Relaxed structures from a DFT study of a free-standing (001) film of 6 cation layers cut from polar orthorhombic (Pca21) ZrO2; polar axis c, 1×2 cell, with 2 × (OH⁻ added on the positive face and H⁺ added on the negative face), doped with 2 N for O and 1 O vacancy per 53 Å² cell

They can include metastable forms, forms that only their symmetry keeps from distorting, and reference structures, such as a clean host or a free molecule. Many lattices were held, and may come from another functional. Learned potentials proposed many of the starting structures, and made any amorphous part.

A film (4 H, 2 N, 47 O and 24 Zr atoms), relaxed in r2SCAN+rVV10:
77
Lattice="5.0622 0 0 0 10.5463 0 0 0 31.1" pbc="T T F"
H 2.286 1.26 7.018
H 3.472 5.02 7.746
O 2.725 4.395 7.82
O 2.412 1.218 7.971
O 0.021 9.399 8.348
O 0.243 3.422 8.509
O 4.82 6.365 8.627
Zr 3.559 2.723 9.084
Zr 1.187 5.052 9.177
Zr 1.187 0.048 9.408
Zr 4.135 8.057 9.531
N 2.592 9.329 10.241
O 2.373 6.634 10.273
N 2.673 3.932 10.421
O 2.449 1.407 10.474
O 4.958 1.552 10.478
O 0.143 9.539 10.956
O 0.276 4.489 11.073
O 4.752 7.147 11.276
Zr 3.655 0.188 11.629
Zr 3.608 5.397 11.647
Zr 1.385 2.818 11.664
Zr 1.505 8.06 11.683
O 2.321 6.598 12.949
O 2.783 9.265 12.943
O 2.367 1.355 12.965
O 2.722 3.978 12.992
O 4.787 0.698 13.404
O 0.365 3.278 13.569
O 0.442 8.562 13.628
O 4.664 5.865 13.653
Zr 3.721 2.429 14.238
Zr 3.781 7.669 14.21
Zr 1.371 10.345 14.226
Zr 1.338 5.055 14.251
O 2.378 1.172 15.513
O 2.741 3.812 15.531
O 2.361 6.451 15.504
O 2.804 9.093 15.535
O 4.738 1.876 16.051
O 4.739 7.152 16.071
O 0.418 9.837 16.077
O 0.391 4.536 16.177
Zr 1.383 8.011 16.734
Zr 3.747 0.098 16.768
Zr 1.373 2.741 16.775
Zr 3.709 5.417 16.782
O 2.384 1.365 18.04
O 2.751 3.997 18.058
O 2.355 6.658 18.064
O 2.775 9.286 18.189
O 0.343 8.514 18.46
O 4.776 0.716 18.551
O 0.373 3.283 18.673
O 4.672 5.973 18.71
Zr 3.726 2.395 19.291
Zr 1.333 5.099 19.271
Zr 1.329 10.301 19.287
Zr 3.763 7.758 19.453
O 2.668 3.792 20.53
O 2.333 1.18 20.574
O 2.266 6.384 20.59
O 4.961 9.495 20.606
O 2.45 9.116 20.939
O 4.762 1.684 21.313
O 0.19 4.366 21.318
O 4.612 7.021 21.321
Zr 1.468 2.749 21.826
Zr 3.447 5.262 21.844
Zr 3.772 0.023 21.878
Zr 0.938 8.203 22.035
O 2.283 1.081 23.12
O 2.506 3.981 23.061
O 4.901 9.434 23.143
O 2.252 6.91 23.151
H 2.352 1.218 24.069
H 2.162 6.687 24.082
